Relaxed structures: Im-3m Nb(111) on R-3m RbYS2(0001)

3 cells of Nb(111) on 4 of RbYS2(0001), with [11-2] along [1-210]; the film is strained by +0.3% and +0.3% in the plane and −0.4% along its normal. The learned potential PET-MAD placed the film on the substrate, for up to three pairs of terminations. DFT then relaxed up to 6 Å on each side of the interface, with the rest of the substrate held and the rest of the film rigid, and the same atoms of each slab alone.

The interface (Nb39Rb12S24Y12), relaxed in r2SCAN+rVV10:
87
Lattice="-8.095 0 0 4.0475 -7.0104 0 0 0 50.4" pbc="T T F"
Rb -2.05 -3.521 7.136
Rb -4.074 -0.015 7.136
S -4.044 -4.669 9.209
S -0.012 -4.678 9.185
S -6.068 -1.164 9.209
S -2.036 -1.173 9.185
Y 2.036 -5.836 10.642
Y 0.012 -2.33 10.642
Y -2.047 -5.854 10.685
Y -4.071 -2.348 10.685
S 0.011 -7.001 12.149
S -2.012 -3.495 12.149
S 2.007 -3.512 12.148
S -0.017 -0.007 12.148
Rb -4.048 -4.674 14.458
Rb 0 -4.674 14.458
Rb -6.071 -1.168 14.458
Rb -2.024 -1.168 14.458
S -2.024 -5.842 16.79
S 2.024 -5.842 16.79
S -4.048 -2.337 16.79
S 0 -2.337 16.79
Y -2.024 -3.505 18.266
Y 2.024 -3.505 18.266
Y -4.047 0 18.266
Y 0 0 18.266
S -4.048 -4.674 19.742
S 0 -4.674 19.742
S -6.071 -1.168 19.742
S -2.024 -1.168 19.742
Rb -2.024 -5.842 22.074
Rb 2.024 -5.842 22.074
Rb -4.048 -2.337 22.074
Rb 0 -2.337 22.074
S -4.038 -7.006 24.395
S -6.061 -3.496 24.395
S -2.036 -3.511 24.393
S -4.06 -0.009 24.396
Y -4.068 -4.685 25.903
Y 0.013 -4.663 25.867
Y -6.094 -1.177 25.905
Y -2.011 -1.161 25.866
S -2.023 -5.831 27.34
S 2.015 -5.848 27.321
S -0.012 -2.338 27.33
S -4.05 -2.34 27.353
Rb -2.016 -3.477 29.449
Rb -4.043 -0.004 29.392
Nb -0.784 -5.376 32.624
Nb -4.883 -3.023 32.562
Nb -0.777 -0.665 32.56
Nb -3.494 -5.355 33.237
Nb 0.543 -3.027 33.228
Nb -3.49 -0.701 33.246
Nb 1.908 -5.358 34.043
Nb -2.145 -3.018 34.029
Nb -6.191 -0.683 34.034
Nb -0.792 -5.35 35.131
Nb -4.843 -3.018 35.109
Nb -0.793 -0.679 35.108
Nb -3.499 -5.362 36.001
Nb 0.552 -3.023 36.007
Nb -3.496 -0.696 36.004
Nb -6.199 -0.696 36.948
Nb 1.896 -5.37 36.951
Nb -2.149 -3.031 36.951
Nb -0.815 -5.393 37.884
Nb -4.863 -3.056 37.884
Nb -0.815 -0.72 37.884
Nb -3.515 -5.393 38.824
Nb 0.533 -3.056 38.824
Nb -3.515 -0.719 38.824
Nb 1.881 -5.392 39.778
Nb -2.167 -3.055 39.778
Nb -6.214 -0.719 39.778
Nb -0.817 -5.39 40.689
Nb -4.864 -3.053 40.689
Nb -0.817 -0.716 40.689
Nb -3.511 -5.392 41.746
Nb 0.537 -3.055 41.746
Nb -3.511 -0.718 41.746
Nb 1.886 -5.394 42.552
Nb -2.161 -3.058 42.552
Nb -6.209 -0.721 42.552
Nb -0.816 -5.388 43.242
Nb -4.863 -3.051 43.242
Nb -0.816 -0.715 43.242

The strained slab of Im-3m Nb(111) alone (Nb39), relaxed in r2SCAN+rVV10:
39
Lattice="-8.095 0 0 4.0475 -7.0104 0 0 0 24" pbc="T T F"
Nb -0.788 -5.346 6.702
Nb -4.84 -3.005 6.702
Nb -0.786 -0.668 6.702
Nb -3.485 -5.345 7.364
Nb 0.561 -3.009 7.363
Nb -3.486 -0.671 7.364
Nb 1.915 -5.339 8.165
Nb -2.133 -3.002 8.165
Nb -6.18 -0.665 8.164
Nb -0.778 -5.327 9.232
Nb -4.825 -2.99 9.232
Nb -0.777 -0.654 9.231
Nb -3.482 -5.338 10.122
Nb 0.566 -3.002 10.122
Nb -3.482 -0.664 10.122
Nb 1.915 -5.34 11.067
Nb -2.133 -3.003 11.067
Nb -6.18 -0.666 11.067
Nb -0.794 -5.359 12
Nb -4.842 -3.022 12
Nb -0.794 -0.686 12
Nb -3.494 -5.359 12.94
Nb 0.554 -3.022 12.94
Nb -3.494 -0.685 12.94
Nb 1.902 -5.358 13.894
Nb -2.146 -3.021 13.894
Nb -6.193 -0.684 13.894
Nb -0.796 -5.356 14.805
Nb -4.843 -3.019 14.805
Nb -0.796 -0.682 14.805
Nb -3.49 -5.358 15.862
Nb 0.558 -3.021 15.862
Nb -3.49 -0.684 15.862
Nb 1.907 -5.36 16.668
Nb -2.14 -3.023 16.668
Nb -6.188 -0.687 16.668
Nb -0.795 -5.354 17.358
Nb -4.842 -3.017 17.358
Nb -0.795 -0.68 17.358
